Relaxed structures from a DFT study of these cases:
- (tert-butylimido)tris(dimethylamido)tantalum adsorbed on amorphous Si3N4 with 4.3 NH2 and 4.3 NH per nm²
- the reaction N-H* + Ta(NtBu)(NMe2)3 → N-Ta(NtBu)(NMe2)2* + HNMe2 (Ta(NtBu)(NMe2)3 = (tert-butylimido)tris(dimethylamido)tantalum) on amorphous Si3N4 with 4.3 NH2 and 4.3 NH per nm²
- the reaction N-H* + Ta(NtBu)(NMe2)3 → N-Ta(NHtBu)(NMe2)3* (Ta(NtBu)(NMe2)3 = (tert-butylimido)tris(dimethylamido)tantalum) on amorphous Si3N4 with 4.3 NH2 and 4.3 NH per nm²
- the reaction Ta(NtBu)(NMe2)3 → TaC10H27N4* (in which the surface's N-Si bond parts; Ta(NtBu)(NMe2)3 = (tert-butylimido)tris(dimethylamido)tantalum) on amorphous Si3N4 with 4.3 NH2 and 4.3 NH per nm²

They can include metastable forms and reference structures, such as a clean host or a free molecule. Learned potentials proposed many of the starting structures, and made any amorphous part.

A slab (C8H48N49Si31Ta), relaxed in r2SCAN+rVV10 with the first 39 atoms held:
137
Lattice="10.7284 0 0 0.5929 10.8538 0 0 0 32.5" pbc="T T F"
H 2.188 4.547 6
H 5.754 2.33 6.18
H 10.494 4.26 6.169
H 3.997 7.335 6.398
H 6.981 8.052 6.418
H 3.483 2.948 6.589
H 6.258 10.457 6.727
H 5.228 4.858 6.786
Si 1.007 4.578 6.898
H 1.956 8.568 7.009
H 10.335 1.802 7.178
N 3.734 6.919 7.282
Si 5.192 1.868 7.478
N 3.711 2.662 7.536
N 8.811 6.255 7.483
H 2.967 10.382 7.474
N 5.474 0.144 7.553
H 8.732 0.884 7.606
H 11.187 8.916 7.608
N 0.959 6.191 7.706
Si 7.428 7.49 7.714
N 8.138 0.096 7.828
Si 4.791 5.75 7.882
Si 2.231 7.385 7.867
N 10.335 8.554 8.019
N 1.193 3.546 8.276
Si 10.277 6.88 8.401
N 3.258 10.443 8.433
Si 10.619 2.415 8.501
N 6.178 6.616 8.522
Si 6.696 0.455 8.708
N 6.376 2.136 8.84
Si 2.89 3.427 8.774
Si 9.291 9.658 8.783
Si 8.696 4.95 8.914
N 7.897 8.588 8.904
N 9.094 3.269 8.985
N 3.942 4.813 9.137
N 2.371 7.853 9.543
Si 2.252 0.795 9.613
N 0.53 1.134 9.563
Si 3.483 9.261 9.631
Si 7.497 3.029 9.839
N 9.809 5.954 9.785
N 7.272 4.738 9.887
N 3.071 2.259 9.994
N 4.979 8.638 10.02
Si 6.644 8.91 10.04
Si 6.429 6.2 10.215
N 7.095 10.527 10.345
N 9.635 10.51 10.326
Si 3.92 5.102 10.823
N 3.409 10.559 10.807
Si 10.514 0.266 10.903
Si 1.959 7.068 11.103
N 7.056 7.581 11.081
N 2.292 5.348 11.267
N 5.016 6.286 11.253
Si 10.039 5.738 11.448
N 7.79 2.461 11.46
Si 8.41 10.328 11.521
Si 3.653 2.449 11.615
N 4.632 3.793 11.591
Si 4.699 7.946 11.624
N 0.947 9.678 11.618
N 10.535 4.111 11.84
N 11.104 7.055 11.76
N 3.031 7.989 12.147
N 4.738 1.268 12.231
Si 4.372 10.707 12.249
N 10.481 1.353 12.278
Si 9.435 2.774 12.284
Si 1.474 4.262 12.4
Si 10.616 8.57 12.432
N 8.933 8.856 12.406
Si 6.448 1.774 12.539
H 5.087 4.014 12.472
N 8.725 6.009 12.499
N 2.228 2.694 12.58
Si 7.898 7.487 12.556
N 5.272 9.281 12.6
Si 2.134 9.362 12.831
N 7.378 0.391 12.903
Si 1.274 1.399 13.226
H 8.605 5.335 13.246
N 2.942 10.823 13.315
H 5.47 9.126 13.584
H 7.826 10.668 13.721
N 6.186 2.876 13.824
H 6.282 6.621 13.849
N 9.006 3.183 13.921
N 0.857 8.798 13.878
N 1.631 4.979 13.962
N 6.947 7.388 13.996
H 1.26 5.913 14.073
H 6.932 3.444 14.196
H 8.599 2.404 14.429
H 5.389 2.764 14.429
H 9.847 3.442 14.428
H 0.97 8.093 14.591
H 1.371 4.392 14.745
N 0.82 1.843 14.839
H 8.949 0.129 15.21
H 10.779 1.299 15.211
H 3.147 8.797 15.283
H 4.002 7.261 15.418
H 1.595 1.757 15.486
H 5.44 5.457 15.81
H 4.191 10.84 15.776
Ta 6.795 7.961 15.918
C 3.842 8.227 15.911
H 7.548 0.879 15.998
N 5.084 8.964 16.081
C 8.521 0.412 16.176
H 10.75 9.112 16.265
N 8.051 9.1 16.442
H 6.603 4.35 16.543
C 4.833 10.328 16.506
H 5.18 0.017 16.592
H 9.169 1.149 16.661
C 6 5.25 16.73
H 3.342 8.039 16.872
N 6.842 6.372 17.109
C 8.962 10.024 17.06
C 10.332 9.362 17.24
H 5.263 5.01 17.509
H 4.322 10.357 17.48
H 11.022 10.04 17.75
H 10.239 8.451 17.835
H 8.274 5.216 18.137
H 6.832 0.051 18.317
C 7.621 6.086 18.294
C 8.401 10.43 18.43
H 8.243 6.942 18.548
H 8.481 0.276 18.931
H 8.279 9.55 19.064
H 6.973 5.86 19.153

A slab (C8H48N49Si31Ta), relaxed in r2SCAN+rVV10 with the first 39 atoms held:
137
Lattice="10.7284 0 0 0.5929 10.8538 0 0 0 32.5" pbc="T T F"
H 2.188 4.547 6
H 5.754 2.33 6.18
H 10.494 4.26 6.169
H 3.997 7.335 6.398
H 6.981 8.052 6.418
H 3.483 2.948 6.589
H 6.258 10.457 6.727
H 5.228 4.858 6.786
Si 1.007 4.578 6.898
H 1.956 8.568 7.009
H 10.335 1.802 7.178
N 3.734 6.919 7.282
Si 5.192 1.868 7.478
N 3.711 2.662 7.536
N 8.811 6.255 7.483
H 2.967 10.382 7.474
N 5.474 0.144 7.553
H 8.732 0.884 7.606
H 11.187 8.916 7.608
N 0.959 6.191 7.706
Si 7.428 7.49 7.714
N 8.138 0.096 7.828
Si 4.791 5.75 7.882
Si 2.231 7.385 7.867
N 10.335 8.554 8.019
N 1.193 3.546 8.276
Si 10.277 6.88 8.401
N 3.258 10.443 8.433
Si 10.619 2.415 8.501
N 6.178 6.616 8.522
Si 6.696 0.455 8.708
N 6.376 2.136 8.84
Si 2.89 3.427 8.774
Si 9.291 9.658 8.783
Si 8.696 4.95 8.914
N 7.897 8.588 8.904
N 9.094 3.269 8.985
N 3.942 4.813 9.137
N 2.371 7.853 9.543
Si 2.252 0.795 9.614
N 0.53 1.134 9.564
Si 3.483 9.261 9.631
Si 7.497 3.029 9.838
N 9.808 5.955 9.785
N 7.272 4.738 9.887
N 3.072 2.259 9.994
N 4.979 8.637 10.019
Si 6.643 8.911 10.04
Si 6.429 6.2 10.215
N 7.095 10.528 10.345
N 9.635 10.51 10.325
Si 3.919 5.101 10.823
N 3.41 10.559 10.807
Si 10.514 0.266 10.903
Si 1.959 7.068 11.102
N 7.055 7.582 11.082
N 2.292 5.348 11.268
N 5.016 6.286 11.252
Si 10.039 5.739 11.448
N 7.789 2.461 11.46
Si 8.41 10.328 11.521
Si 3.652 2.449 11.616
N 4.631 3.793 11.592
Si 4.7 7.945 11.623
N 0.949 9.679 11.618
N 10.534 4.111 11.839
N 11.104 7.056 11.759
N 3.032 7.99 12.146
N 4.737 1.268 12.233
N 10.48 1.353 12.277
Si 9.434 2.775 12.282
Si 4.373 10.707 12.251
Si 1.472 4.262 12.398
Si 10.617 8.571 12.431
N 8.934 8.857 12.404
Si 6.447 1.774 12.538
H 5.085 4.013 12.473
N 8.725 6.011 12.5
N 2.226 2.693 12.58
Si 7.9 7.489 12.556
N 5.273 9.281 12.598
Si 2.135 9.362 12.832
N 7.377 0.391 12.902
Si 1.272 1.398 13.227
H 8.606 5.336 13.247
N 2.943 10.823 13.316
H 5.498 9.125 13.575
H 7.825 10.669 13.721
N 6.185 2.878 13.822
N 9.005 3.185 13.92
H 6.287 6.629 13.855
N 0.858 8.796 13.877
N 1.625 4.977 13.962
N 6.952 7.398 13.998
H 1.257 5.912 14.073
H 6.932 3.445 14.195
H 8.594 2.407 14.426
H 5.391 2.761 14.432
H 9.847 3.439 14.428
H 0.97 8.093 14.593
H 1.358 4.39 14.742
N 0.813 1.839 14.839
H 8.878 0.189 15.211
H 10.768 1.297 15.205
H 3.179 8.677 15.261
H 4.074 7.167 15.394
H 1.585 1.748 15.49
H 5.497 5.408 15.868
Ta 6.821 7.943 15.931
C 3.869 8.116 15.902
H 4.133 10.742 15.882
H 7.48 0.897 16.041
N 5.081 8.885 16.133
C 8.467 0.45 16.19
H 10.749 9.195 16.206
H 6.723 4.316 16.518
N 8.054 9.111 16.45
C 4.775 10.221 16.606
H 9.11 1.196 16.669
H 5.694 10.79 16.737
C 6.114 5.202 16.751
H 3.342 7.89 16.841
N 6.951 6.337 17.095
C 8.958 10.047 17.06
C 10.348 9.417 17.195
H 5.43 4.936 17.569
H 4.242 10.192 17.567
H 11.032 10.103 17.702
H 10.293 8.494 17.776
H 8.435 5.187 18.053
C 7.789 6.056 18.241
H 6.839 0.016 18.37
C 8.423 10.42 18.449
H 8.421 6.914 18.462
H 8.497 0.277 18.943
H 7.184 5.829 19.131
H 8.343 9.528 19.074

A slab (C10H55N50Si31Ta), relaxed in r2SCAN+rVV10 with the first 39 atoms held:
147
Lattice="10.7284 0 0 0.5929 10.8538 0 0 0 32.5" pbc="T T F"
H 2.188 4.547 6
H 5.754 2.33 6.18
H 10.494 4.26 6.169
H 3.997 7.335 6.398
H 6.981 8.052 6.418
H 3.483 2.948 6.589
H 6.258 10.457 6.727
H 5.228 4.858 6.786
Si 1.007 4.578 6.898
H 1.956 8.568 7.009
H 10.335 1.802 7.178
N 3.734 6.919 7.282
Si 5.192 1.868 7.478
N 3.711 2.662 7.536
N 8.811 6.255 7.483
H 2.967 10.382 7.474
N 5.474 0.144 7.553
H 8.732 0.884 7.606
H 11.187 8.916 7.608
N 0.959 6.191 7.706
Si 7.428 7.49 7.714
N 8.138 0.096 7.828
Si 4.791 5.75 7.882
Si 2.231 7.385 7.867
N 10.335 8.554 8.019
N 1.193 3.546 8.276
Si 10.277 6.88 8.401
N 3.258 10.443 8.433
Si 10.619 2.415 8.501
N 6.178 6.616 8.522
Si 6.696 0.455 8.708
N 6.376 2.136 8.84
Si 2.89 3.427 8.774
Si 9.291 9.658 8.783
Si 8.696 4.95 8.914
N 7.897 8.588 8.904
N 9.094 3.269 8.985
N 3.942 4.813 9.137
N 2.371 7.853 9.543
Si 2.257 0.794 9.615
N 0.535 1.136 9.565
Si 3.484 9.261 9.629
Si 7.496 3.03 9.835
N 9.803 5.96 9.788
N 7.276 4.741 9.896
N 3.074 2.26 9.996
N 4.979 8.629 9.997
Si 6.64 8.914 10.039
Si 6.428 6.205 10.218
N 7.098 10.53 10.341
N 9.642 10.514 10.32
Si 3.913 5.102 10.819
N 3.417 10.559 10.81
Si 10.52 0.263 10.902
Si 1.959 7.071 11.101
N 7.036 7.593 11.1
N 5.012 6.283 11.248
N 2.285 5.347 11.257
N 7.787 2.457 11.456
Si 10.031 5.75 11.455
Si 8.417 10.332 11.513
Si 3.645 2.449 11.62
N 4.622 3.795 11.596
Si 4.71 7.946 11.611
N 0.955 9.681 11.626
N 10.52 4.114 11.829
N 11.107 7.058 11.763
N 3.038 7.992 12.141
N 4.731 1.273 12.242
N 10.473 1.353 12.274
Si 9.429 2.773 12.271
Si 4.37 10.709 12.263
Si 1.461 4.26 12.383
Si 10.624 8.572 12.436
N 8.946 8.863 12.393
Si 6.441 1.775 12.53
H 5.078 4.036 12.468
N 8.737 6.04 12.533
N 2.215 2.691 12.578
Si 7.888 7.513 12.586
N 5.259 9.286 12.586
Si 2.142 9.359 12.842
N 7.364 0.386 12.898
Si 1.263 1.395 13.226
H 8.528 5.294 13.186
N 2.939 10.828 13.324
H 5.771 9.121 13.445
H 7.752 10.621 13.674
N 6.193 2.863 13.83
H 6.156 6.891 13.825
N 8.995 3.189 13.909
N 1.621 4.967 13.944
N 0.864 8.796 13.886
N 6.94 7.517 14.013
H 1.238 5.891 14.084
H 6.887 3.521 14.15
H 5.325 2.873 14.339
H 8.52 2.435 14.397
H 9.855 3.359 14.425
H 4.047 6.361 14.41
H 0.976 8.103 14.614
H 1.409 4.365 14.727
N 0.779 1.83 14.837
H 9.331 10.793 15.091
H 10.735 1.273 15.184
H 5.378 5.479 15.203
H 6.435 0.872 15.385
H 8.51 6.134 15.37
C 4.549 6.172 15.372
H 1.541 1.735 15.499
H 3.366 8.618 15.496
H 10.337 4.93 15.789
H 9.707 9.261 15.868
N 7.672 9.784 15.926
C 9.079 10.148 15.944
H 5.746 10.648 15.94
H 3.812 5.659 16.006
N 5.012 7.391 16.006
C 6.2 0.075 16.1
Ta 6.933 7.95 16.079
N 8.344 6.57 16.273
C 3.903 8.242 16.379
H 11.013 6.377 16.553
H 8.187 3.915 16.681
C 10.442 5.462 16.736
H 4.252 9.105 16.95
H 9.337 10.687 16.869
H 3.178 7.698 17.002
H 6.287 0.501 17.109
C 9.062 5.8 17.303
H 0.28 4.831 17.425
C 8.294 4.506 17.595
H 7.295 4.743 17.969
N 6.596 8.271 18.084
H 8.811 3.897 18.341
H 5.176 6.739 18.328
H 9.692 7.572 18.374
H 7.98 9.834 18.37
C 9.237 6.601 18.585
C 5.69 7.498 18.915
C 7.233 9.27 18.923
H 8.282 6.77 19.076
H 9.888 6.056 19.272
H 6.493 9.972 19.336
H 4.937 8.146 19.389
H 6.228 6.998 19.734
H 7.737 8.805 19.783

A slab (C10H55N50Si31Ta), relaxed in r2SCAN+rVV10 with the first 39 atoms held:
147
Lattice="10.7284 0 0 0.5929 10.8538 0 0 0 32.5" pbc="T T F"
H 2.188 4.547 6
H 5.754 2.33 6.18
H 10.494 4.261 6.169
H 3.997 7.335 6.398
H 6.981 8.052 6.418
H 3.483 2.948 6.589
H 6.258 10.457 6.727
H 5.228 4.859 6.786
Si 1.007 4.577 6.898
H 1.956 8.568 7.009
H 10.335 1.802 7.179
N 3.734 6.919 7.282
Si 5.192 1.868 7.478
N 3.711 2.662 7.536
N 8.811 6.255 7.483
H 2.967 10.382 7.474
N 5.474 0.144 7.553
H 8.732 0.884 7.606
H 11.187 8.916 7.608
N 0.959 6.191 7.706
Si 7.428 7.49 7.714
N 8.138 0.096 7.828
Si 4.791 5.75 7.882
Si 2.231 7.385 7.867
N 10.335 8.554 8.019
N 1.193 3.546 8.275
Si 10.277 6.88 8.401
N 3.258 10.443 8.433
Si 10.619 2.415 8.501
N 6.178 6.616 8.522
Si 6.697 0.455 8.707
N 6.376 2.136 8.839
Si 2.889 3.427 8.774
Si 9.291 9.658 8.783
Si 8.696 4.95 8.914
N 7.897 8.588 8.904
N 9.094 3.269 8.985
N 3.942 4.813 9.137
N 2.371 7.853 9.543
Si 2.252 0.795 9.612
N 0.53 1.136 9.562
Si 3.475 9.263 9.636
Si 7.495 3.029 9.841
N 9.803 5.963 9.789
N 7.274 4.744 9.895
N 3.071 2.258 9.992
N 4.976 8.637 9.992
Si 6.629 8.927 10.011
Si 6.412 6.2 10.217
N 7.097 10.531 10.342
N 9.641 10.512 10.317
Si 3.911 5.095 10.823
N 3.399 10.563 10.812
Si 10.522 0.26 10.901
Si 1.977 7.082 11.111
N 6.98 7.625 11.121
N 5.004 6.281 11.243
N 2.289 5.355 11.266
Si 10.051 5.738 11.449
N 7.783 2.444 11.457
Si 8.422 10.332 11.51
Si 3.642 2.441 11.617
N 4.62 3.785 11.591
Si 4.749 7.953 11.621
N 0.954 9.672 11.615
N 10.531 4.109 11.842
N 0.388 7.053 11.769
N 3.062 8.021 12.141
N 4.722 1.254 12.238
N 10.465 1.345 12.274
Si 9.427 2.768 12.276
Si 4.329 10.709 12.281
Si 1.475 4.264 12.399
Si 10.628 8.568 12.432
N 8.944 8.843 12.368
Si 6.431 1.76 12.538
H 5.078 4.007 12.471
N 8.711 6.001 12.484
Si 7.915 7.483 12.541
N 2.21 2.685 12.57
N 5.218 9.278 12.689
H 6.182 9.555 12.838
N 7.312 0.337 12.896
Si 2.131 9.366 12.851
Si 1.252 1.403 13.231
H 8.595 5.305 13.214
N 2.913 10.835 13.327
N 6.182 2.898 13.79
H 7.834 10.648 13.763
N 8.992 3.181 13.909
N 1.663 4.984 13.941
N 0.85 8.812 13.881
H 6.915 3.496 14.14
H 1.47 5.968 14.053
N 7.019 7.407 14.05
H 6.168 7.968 14.069
H 6.716 6.447 14.208
H 8.508 2.438 14.402
H 5.386 2.818 14.401
H 9.846 3.35 14.435
H 0.964 8.174 14.653
N 0.777 1.86 14.833
H 1.403 4.455 14.761
H 9.823 7.131 14.91
H 4.717 5.59 14.963
H 3.435 7.696 14.958
H 9.927 5.39 15.141
H 10.757 1.291 15.213
H 8.673 0.232 15.29
H 6.252 0.994 15.516
H 1.551 1.816 15.487
C 9.806 6.344 15.669
N 7.569 9.872 15.685
H 5.598 10.592 15.694
H 9.64 9.488 15.885
C 6.003 0.048 16.016
C 4.553 5.468 16.038
C 3.223 7.59 16.025
C 8.921 10.311 15.994
H 2.283 7.04 16.141
H 3.662 4.846 16.154
H 10.698 6.475 16.311
N 8.586 6.398 16.426
H 5.411 4.949 16.474
Ta 7.321 7.978 16.458
H 3.107 8.586 16.458
N 5.576 7.605 16.58
C 4.371 6.838 16.711
H 8.479 4.335 16.871
H 9.01 10.71 17.018
H 5.967 0.255 17.099
C 8.493 5.313 17.378
H 7.583 5.4 17.974
H 9.349 5.309 18.072
H 9.786 8.108 18.136
C 4.04 6.633 18.195
H 3.145 6.015 18.31
N 7.717 8.443 18.365
H 4.872 6.143 18.704
H 3.86 7.593 18.681
C 9.065 8.409 18.9
H 5.77 8.899 18.969
H 9.374 9.39 19.289
C 6.772 8.841 19.388
H 9.143 7.694 19.733
H 7.032 9.823 19.81
H 6.762 8.125 20.224

A slab (H28N46Si31), relaxed in r2SCAN+rVV10 with the first 39 atoms held:
105
Lattice="10.7284 0 0 0.5929 10.8538 0 0 0 32.5" pbc="T T F"
H 2.188 4.547 6
H 5.754 2.33 6.18
H 10.494 4.26 6.169
H 3.997 7.335 6.398
H 6.981 8.052 6.418
H 3.483 2.948 6.589
H 6.258 10.457 6.727
H 5.228 4.858 6.786
Si 1.007 4.578 6.898
H 1.956 8.568 7.009
H 10.335 1.802 7.178
N 3.734 6.919 7.282
Si 5.192 1.868 7.478
N 3.711 2.662 7.536
N 8.811 6.255 7.483
H 2.967 10.382 7.474
N 5.474 0.144 7.553
H 8.732 0.884 7.606
H 11.187 8.916 7.608
N 0.959 6.191 7.706
Si 7.428 7.49 7.714
N 8.138 0.096 7.828
Si 4.791 5.75 7.882
Si 2.231 7.385 7.867
N 10.335 8.554 8.019
N 1.193 3.546 8.276
Si 10.277 6.88 8.401
N 3.258 10.443 8.433
Si 10.619 2.415 8.501
N 6.178 6.616 8.522
Si 6.696 0.455 8.708
N 6.376 2.136 8.84
Si 2.89 3.427 8.774
Si 9.291 9.658 8.783
Si 8.696 4.95 8.914
N 7.897 8.588 8.904
N 9.094 3.269 8.985
N 3.942 4.813 9.137
N 2.371 7.853 9.543
Si 2.207 0.775 9.622
N 0.486 1.079 9.574
Si 3.509 9.251 9.632
Si 7.539 2.992 9.785
N 9.804 5.959 9.782
N 7.293 4.713 9.941
N 3.05 2.24 10.012
N 5.031 8.667 10.043
Si 6.714 8.972 10.105
Si 6.455 6.213 10.222
N 7.024 10.661 10.282
N 9.591 10.414 10.408
Si 3.953 5.05 10.836
N 3.308 10.52 10.831
Si 10.524 0.116 10.959
Si 1.965 7.039 11.121
N 8.093 2.132 11.189
N 5.04 6.254 11.225
N 7.068 7.633 11.176
Si 7.725 0.37 11.29
N 2.332 5.308 11.31
Si 10.016 5.666 11.434
N 4.642 3.71 11.618
Si 4.749 7.911 11.637
Si 3.599 2.404 11.656
N 10.544 4.035 11.736
N 11.1 6.945 11.817
N 0.871 9.537 11.776
N 3.064 7.962 12.148
Si 9.526 2.651 12.169
N 10.546 1.254 12.287
Si 4.188 10.579 12.323
N 4.519 1.147 12.399
H 5.18 3.962 12.436
Si 1.428 4.206 12.38
N 8.675 5.834 12.478
N 2.193 2.661 12.62
Si 7.836 7.29 12.689
Si 10.633 8.383 12.654
N 5.189 9.222 12.725
H 6.16 9.529 12.789
N 7.237 0.213 12.911
Si 2.105 9.234 12.947
H 8.354 5.01 12.972
N 9.003 8.488 13.024
Si 6.033 1.278 13.132
Si 1.26 1.332 13.32
H 8.667 9.404 13.336
N 2.843 10.72 13.406
N 8.943 3.051 13.766
N 1.26 4.802 14.007
N 6.712 7.036 13.966
N 0.962 8.583 14.028
H 0.88 5.739 14.072
H 9.622 3.637 14.247
H 6.013 7.742 14.157
H 8.857 2.199 14.316
N 6.055 2.512 14.251
H 5.221 2.998 14.54
H 6.929 2.981 14.464
H 2.114 4.769 14.551
H 7.136 6.744 14.837
H 1.108 7.938 14.785
N 0.828 1.681 14.935
H 0.805 2.646 15.231
H 1.213 1.078 15.645
